Relaxed crystal structures

SrAl2S4 (Fddd), relaxed in r2SCAN:
{"group": "Fddd", "origin": 2, "cell": {"a": 12.174, "b": 20.55, "c": 21.04}, "sites": [["Sr", "8a", 0.125, 0.125, 0.125], ["Sr", "8b", 0.125, 0.125, 0.625], ["Sr", "16g", 0.125, 0.125, 0.3736], ["Al", "32h", 0.084, 0.303, 0.2499], ["Al", "32h", 0.1219, 0.2627, 0.7504], ["S", "32h", 0.0007, 0, 0.9189], ["S", "32h", 0.0009, 0.2503, 0.6693], ["S", "32h", 0.0097, 0.3459, 0.4992], ["S", "32h", 0.014, 0.0747, 0.7507]]}

CsTe2S4 (P1), relaxed in r2SCAN:
{"group": "P1", "cell": {"a": 7.616, "b": 7.864, "c": 8.812, "alpha": 87.02, "beta": 106.81, "gamma": 106.46}, "sites": [["Cs", "1a", 0, 0, 0], ["Cs", "1a", 0.2171, 0.5475, 0.3374], ["Te", "1a", 0.3322, 0.6255, 0.8228], ["Te", "1a", 0.649, 0.5072, 0.2058], ["Te", "1a", 0.6405, 0.0482, 0.4137], ["Te", "1a", 0.7222, 0.4684, 0.6778], ["S", "1a", -0.0342, 0.5352, 0.9141], ["S", "1a", 0.3634, 0.1112, 0.4069], ["S", "1a", 0.4135, 0.361, 0.9127], ["S", "1a", 0.4557, 0.8091, 0.0499], ["S", "1a", 0.5947, 0.7399, 0.6952], ["S", "1a", 0.7583, 0.2456, 0.2111], ["S", "1a", 0.8655, 0.6476, 0.4858], ["S", "1a", 0.8795, 0.2094, 0.636]]}

CsTe2S4 (P21/c), relaxed in r2SCAN:
{"group": "P2_1/c", "cell": {"a": 13.02, "b": 10.161, "c": 7.806, "beta": 89.12}, "sites": [["Cs", "4e", 0.2438, 0.5127, 0.1699], ["Te", "4e", 0.1866, 0.9039, 0.178], ["Te", "4e", 0.4669, 1.0666, 0.1728], ["S", "4e", 0.3825, 0.8742, 0.2767], ["S", "4e", 0.3375, 0.1964, 0.3482], ["S", "4e", 0.2015, 0.1486, 0.2421], ["S", "4e", 0.0023, 0.9723, 0.1282]]}

CaAl2S4 (Fddd), relaxed in r2SCAN:
{"group": "Fddd", "origin": 2, "cell": {"a": 12.084, "b": 20.072, "c": 20.233}, "sites": [["Ca", "8a", 0.125, 0.125, 0.125], ["Ca", "8b", 0.125, 0.125, 0.625], ["Ca", "16g", 0.125, 0.125, 0.3731], ["Al", "32h", 0.0841, 0.3038, 0.2499], ["Al", "32h", 0.1228, 0.2615, 0.7505], ["S", "32h", 0.001, 0.0002, 0.9155], ["S", "32h", 0.0011, 0.2503, 0.6661], ["S", "32h", 0.004, 0.3445, 0.4988], ["S", "32h", 0.0146, 0.079, 0.7509]]}

BaB2S4 (Cc), relaxed in r2SCAN:
{"group": "Cc", "cell": {"a": 6.744, "b": 15.818, "c": 6.059, "beta": 110.32}, "sites": [["Ba", "4a", 0, 0.1539, 0], ["B", "4a", 0.0714, 0.481, 0.9009], ["B", "4a", 0.312, 0.1331, 0.5866], ["S", "4a", 0.1202, 0.2154, 0.5373], ["S", "4a", 0.2484, 0.4875, 0.7144], ["S", "4a", 0.3165, 0.0497, 0.7935], ["S", "4a", 0.4771, 0.1351, 0.4037]]}
